Relaxed crystal structures

Gd3MgN (Pm-3m), relaxed in r2SCAN:
{"group": "Pm-3m", "cell": {"a": 4.926}, "sites": [["Gd", "3c", 0, 0.5, 0.5], ["Mg", "1a", 0, 0, 0], ["N", "1b", 0.5, 0.5, 0.5]]}
